Relaxed structures: Pnma MoGe2(100) on I-4 BAsO4(100)

2 cells of MoGe2(100) on 2 of BAsO4(100), with [010] along [001]; the film is strained by +3.9% and −1.4% in the plane and −0.1% along its normal. The learned potential PET-MAD placed the film on the substrate, for up to three pairs of terminations. DFT then relaxed up to 6 Å on each side of the interface, with the rest of the substrate held and the rest of the film rigid, and the same atoms of each slab alone.

The interface (18 As, 18 B, 32 Ge, 16 Mo and 72 O atoms), relaxed in r2SCAN+rVV10:
156
Lattice="0 6.8046 0 -8.8945 0 0 0 0 48" pbc="T T F"
O -5.938 4.058 7.164
O -1.49 4.058 7.164
O -7.971 5.933 7.855
O -3.524 5.933 7.855
As -6.614 4.945 8.303
As -2.167 4.945 8.303
B -8.757 6.535 8.799
B -4.31 6.535 8.799
O -5.6 6.198 9.048
O -1.153 6.198 9.048
O -8.195 0.785 9.507
O -3.748 0.785 9.507
O -7.348 4.258 9.703
O -2.9 4.258 9.703
O -5.695 2.603 9.984
O -1.248 2.603 9.984
As -4.477 1.728 10.735
As -0.03 1.728 10.735
B -6.681 3.441 10.687
B -2.234 3.441 10.687
O -7.686 2.638 11.418
O -3.239 2.638 11.418
O -5.947 4.206 11.711
O -1.5 4.206 11.711
O -5.18 0.8 11.953
O -0.732 0.8 11.953
O -7.902 6.006 12.218
O -3.455 6.006 12.218
B -4.447 0 12.945
B 0 0 12.945
As -6.671 5.103 12.945
As -2.224 5.103 12.945
O -5.439 6.006 13.679
O -0.992 6.006 13.679
O -8.161 0.798 13.937
O -3.714 0.798 13.937
O -7.404 4.2 14.177
O -2.957 4.2 14.177
O -5.679 2.604 14.435
O -1.232 2.604 14.435
As -4.447 1.701 15.169
As 0 1.701 15.169
B -6.671 3.402 15.169
B -2.224 3.402 15.169
O -7.663 2.604 15.902
O -3.216 2.604 15.902
O -5.937 4.2 16.161
O -1.49 4.2 16.161
O -5.181 0.798 16.4
O -0.734 0.798 16.4
O -7.902 6.006 16.659
O -3.455 6.006 16.659
B -4.447 0 17.392
B 0 0 17.392
As -6.671 5.103 17.392
As -2.224 5.103 17.392
O -5.439 6.006 18.126
O -0.992 6.006 18.126
O -8.161 0.798 18.384
O -3.714 0.798 18.384
O -7.404 4.2 18.624
O -2.957 4.2 18.624
O -5.679 2.604 18.882
O -1.232 2.604 18.882
As -4.447 1.701 19.616
As 0 1.701 19.616
B -6.671 3.402 19.616
B -2.224 3.402 19.616
O -7.663 2.604 20.349
O -3.216 2.604 20.349
O -5.937 4.2 20.608
O -1.49 4.2 20.608
O -5.181 0.798 20.848
O -0.734 0.798 20.848
O -7.902 6.006 21.106
O -3.455 6.006 21.106
As -6.679 5.096 21.838
As -2.228 5.101 21.838
B -4.456 6.794 21.83
B -0.001 6.802 21.827
O -5.447 5.999 22.556
O -0.996 6.005 22.56
O -8.167 0.821 22.804
O -3.73 0.787 22.829
O -7.409 4.198 23.055
O -2.969 4.229 23.079
O -1.247 2.641 23.323
O -5.7 2.599 23.354
As -4.463 1.7 24.04
As -8.881 1.756 24.005
B -2.258 3.41 24.078
B -6.665 3.454 24.112
O -7.695 2.629 24.801
O -3.246 2.585 24.786
O -6.01 4.246 25.071
O -1.571 4.17 25.104
O -0.734 0.806 25.204
O -5.168 0.759 25.273
O -7.709 6.245 25.616
O -3.322 6.149 25.681
B -0.081 6.571 25.861
B -4.633 6.48 25.965
As -2.259 4.99 26.441
As -6.822 4.875 26.547
O -0.872 5.931 26.804
O -5.379 5.863 26.893
O -2.741 4.213 27.802
Ge -8.876 2.483 29.143
O -6.04 4.225 29.059
Ge -8.792 5.961 29.285
Ge -3.637 2.272 29.48
Ge -3.654 6.131 29.605
Mo -1.685 0.826 30.328
Mo -6.189 2.725 30.258
Mo -1.8 4.234 30.27
Mo -6.227 5.76 30.306
Ge -8.011 0.866 30.962
Ge -8.223 4.194 31.019
Ge -4.623 0.842 31.459
Ge -4.319 4.213 31.457
Ge -2.069 2.536 32.238
Ge -2.05 5.913 32.25
Ge -7.332 5.904 32.739
Ge -7.318 2.553 32.751
Mo -0.329 0.827 33.396
Mo -4.777 2.533 33.444
Mo -0.354 4.219 33.425
Mo -4.777 5.92 33.441
Ge -2.887 0.822 34.118
Ge -2.89 4.226 34.142
Ge -6.48 0.834 34.628
Ge -6.48 4.236 34.628
Ge -0.019 2.512 35.411
Ge -0.019 5.914 35.411
Ge -3.628 2.523 35.872
Ge -3.628 5.926 35.872
Mo -1.728 0.82 36.528
Mo -1.728 4.222 36.528
Mo -6.171 2.525 36.59
Mo -6.171 5.928 36.59
Ge -8.076 0.819 37.293
Ge -8.076 4.222 37.293
Ge -4.45 0.823 37.788
Ge -4.45 4.226 37.788
Ge -2.021 2.523 38.567
Ge -2.021 5.925 38.567
Ge -7.297 2.523 39.032
Ge -7.297 5.925 39.032
Mo -0.31 0.821 39.608
Mo -0.31 4.223 39.608
Mo -4.759 2.523 39.708
Mo -4.759 5.925 39.708
Ge -2.843 0.818 40.435
Ge -2.843 4.22 40.435
Ge -6.658 0.824 40.787
Ge -6.658 4.226 40.787

The strained slab of Pnma MoGe2(100) alone (32 Ge and 16 Mo atoms), relaxed in r2SCAN+rVV10:
48
Lattice="0 6.8046 0 -8.8945 0 0 0 0 25.6" pbc="T T F"
Ge -8.858 2.489 7.011
Ge -8.858 5.891 7.011
Ge -3.762 2.487 7.338
Ge -3.762 5.89 7.338
Mo -1.836 0.786 8.112
Mo -1.836 4.188 8.112
Mo -6.295 2.488 8.193
Mo -6.295 5.891 8.193
Ge -8.182 0.787 8.774
Ge -8.182 4.19 8.774
Ge -4.556 0.787 9.202
Ge -4.556 4.189 9.202
Ge -2.167 2.487 10.033
Ge -2.167 5.889 10.033
Ge -7.426 2.49 10.54
Ge -7.426 5.892 10.54
Mo -0.456 0.784 11.209
Mo -4.892 2.49 11.248
Mo -0.456 4.186 11.209
Mo -4.892 5.892 11.248
Ge -2.995 0.786 11.911
Ge -2.995 4.188 11.911
Ge -6.582 0.796 12.415
Ge -6.582 4.199 12.415
Ge -0.122 2.475 13.198
Ge -0.122 5.877 13.198
Ge -3.73 2.486 13.659
Ge -3.73 5.888 13.659
Mo -1.83 0.782 14.315
Mo -1.83 4.185 14.315
Mo -6.274 2.488 14.377
Mo -6.274 5.89 14.377
Ge -8.178 0.782 15.08
Ge -8.178 4.184 15.08
Ge -4.552 0.786 15.575
Ge -4.552 4.188 15.575
Ge -2.124 2.485 16.354
Ge -2.124 5.888 16.354
Ge -7.399 2.486 16.819
Ge -7.399 5.888 16.819
Mo -0.413 0.784 17.395
Mo -0.413 4.186 17.395
Mo -4.862 2.486 17.495
Mo -4.862 5.888 17.495
Ge -2.946 0.78 18.222
Ge -2.946 4.182 18.222
Ge -6.761 0.786 18.574
Ge -6.761 4.189 18.574
